Relaxed surfaces of OsIr3Al4 (Im-3m)

Miller indices refer to the conventional cell with roughly a = 6.0 Å. A slab's termination, or an adsorbate's site, needn't be the most stable one. Unless it was free, the lattice is the bulk crystal's, which may come from another functional.

A (110) slab (12 Al, 9 Ir and 3 Os atoms), relaxed in r2SCAN with the first 8 atoms held:
24
Lattice="5.1808 0 0 -1.7269 4.8845 0 0 0 24.9553" pbc="T T F"
Al 0.863 1.221 11.42
Ir 3.454 1.221 11.42
Ir 0 3.663 11.42
Al 2.59 3.663 11.42
Ir 0 0 13.535
Al 2.59 0 13.535
Al -0.863 2.442 13.535
Os 1.727 2.442 13.535
Al 0.848 1.2 7.14
Al 2.605 3.685 7.14
Ir 3.439 1.232 7.26
Ir 0.015 3.653 7.26
Os 0 0 9.337
Al 2.59 0 9.285
Al -0.863 2.442 9.285
Ir 1.727 2.442 9.349
Ir 3.473 1.208 15.614
Ir -0.019 3.677 15.614
Al 0.877 1.24 15.667
Al 2.577 3.644 15.667
Os 0 0 17.701
Ir 1.727 2.442 17.701
Al 2.59 0 17.838
Al -0.863 2.442 17.838

A (211) slab (20 Al, 15 Ir and 5 Os atoms), relaxed in r2SCAN:
40
Lattice="5.1808 0 0 0 8.4602 0 0 0 26.5913" pbc="T T F"
Al 2.536 2.105 7.295
Ir 5.152 2.12 7.418
Al 0.813 4.267 8.405
Al 0.811 8.408 8.359
Os 3.393 0.02 8.47
Ir 3.387 4.2 8.481
Al 4.345 6.336 9.528
Ir 1.752 6.355 9.55
Ir 1.694 2.103 9.735
Al 4.275 2.119 9.684
Os 5.175 4.239 10.865
Al 2.575 4.25 10.853
Al 2.582 8.447 10.863
Ir 5.172 8.454 10.859
Al 0.884 6.35 12.017
Al 0.854 2.117 12.098
Ir 3.451 2.123 12.09
Ir 3.469 6.348 12.082
Al 4.317 4.246 13.296
Ir 1.727 4.254 13.296
Os 1.727 8.444 13.296
Al 4.317 8.458 13.296
Ir 0.003 2.123 14.501
Al 2.599 2.117 14.493
Ir 5.166 6.348 14.509
Al 2.57 6.35 14.574
Os 3.46 4.239 15.726
Al 0.879 4.25 15.739
Al 0.872 8.447 15.728
Ir 3.463 8.454 15.732
Ir 1.76 2.103 16.857
Al 4.359 2.119 16.907
Ir 1.702 6.355 17.041
Al 4.29 6.336 17.063
Os 0.061 0.02 18.121
Ir 0.066 4.2 18.11
Al 2.641 4.267 18.186
Al 2.643 8.408 18.232
Ir 3.483 2.12 19.173
Al 0.918 2.105 19.296

A (321) slab (28 Al, 21 Ir and 7 Os atoms), relaxed in r2SCAN with the first 24 atoms held:
56
Lattice="5.1808 0 0 -1.7269 12.9232 0 0 0 26.3712" pbc="T T F"
Ir 1.727 2.308 11.187
Al 4.317 2.308 11.187
Al 0.863 8.769 11.187
Ir 3.454 8.769 11.187
Ir 0 0 11.986
Al 2.59 0 11.986
Al -0.863 6.462 11.986
Os 1.727 6.462 11.986
Ir 0 4.154 12.786
Al 2.59 4.154 12.786
Al -0.863 10.615 12.786
Ir 1.727 10.615 12.786
Al 0.863 1.846 13.585
Os 3.454 1.846 13.585
Ir 0 8.308 13.585
Al 2.59 8.308 13.585
Al 0.863 6 14.385
Ir 3.454 6 14.385
Ir 0 12.462 14.385
Al 2.59 12.462 14.385
Ir 1.727 3.692 15.184
Al 4.317 3.692 15.184
Al 0.863 10.154 15.184
Os 3.454 10.154 15.184
Al 4.287 0.878 7.288
Ir 1.714 0.848 7.405
Al 0.825 11.463 7.977
Ir 3.408 11.522 8.074
Al 2.547 2.822 8.748
Al -0.844 9.225 8.726
Os -0.051 2.728 8.834
Ir 1.737 9.232 8.859
Al 2.572 6.894 9.547
Al 0.831 0.44 9.631
Ir -0.019 6.968 9.642
Ir 3.429 0.45 9.677
Ir 3.492 4.62 10.317
Al 0.9 4.652 10.272
Os -0.014 11.077 10.422
Al 2.576 11.06 10.387
Ir 0.034 1.382 15.95
Al 2.615 1.415 15.987
Al -0.896 7.836 16.097
Ir 1.696 7.828 16.06
Os 0.046 5.524 16.732
Al -0.83 12.006 16.732
Ir 1.752 12.041 16.701
Al 2.643 5.569 16.864
Ir 3.464 3.226 17.512
Ir 0.069 9.745 17.531
Al 2.644 9.672 17.589
Al 0.867 3.261 17.658
Os 1.723 0.924 18.315
Al 4.294 1.001 18.428
Ir 3.488 11.623 18.967
Al 0.917 11.595 19.091

A (100) slab (16 Al, 12 Ir and 4 Os atoms), relaxed in r2SCAN:
32
Lattice="5.9823 0 0 0 5.9823 0 0 0 26.3445" pbc="T T F"
Al 1.523 1.499 7.446
Al 4.459 1.499 7.446
Ir 0 3.008 8.738
Os 2.991 3.108 8.701
Ir 0 5.947 8.704
Ir 2.991 5.893 8.717
Al 1.507 1.489 10.138
Al 4.475 1.489 10.138
Al 1.46 4.492 10.206
Al 4.522 4.492 10.206
Os 0 0.021 11.699
Ir 2.991 0.008 11.694
Ir 0 2.97 11.7
Ir 2.991 2.973 11.67
Al 1.502 1.493 13.187
Al 4.48 1.493 13.187
Al 1.489 4.484 13.158
Al 4.493 4.484 13.158
Os 2.991 3.012 14.646
Ir 2.991 5.961 14.645
Ir 0 2.999 14.651
Ir 0 5.965 14.675
Al 1.531 1.501 16.139
Al 4.452 1.501 16.139
Al 1.484 4.48 16.207
Al 4.498 4.48 16.207
Ir 2.991 0.017 17.606
Os 0 0.117 17.643
Ir 0 2.902 17.627
Ir 2.991 2.956 17.64
Al 1.468 4.491 18.899
Al 4.514 4.491 18.899
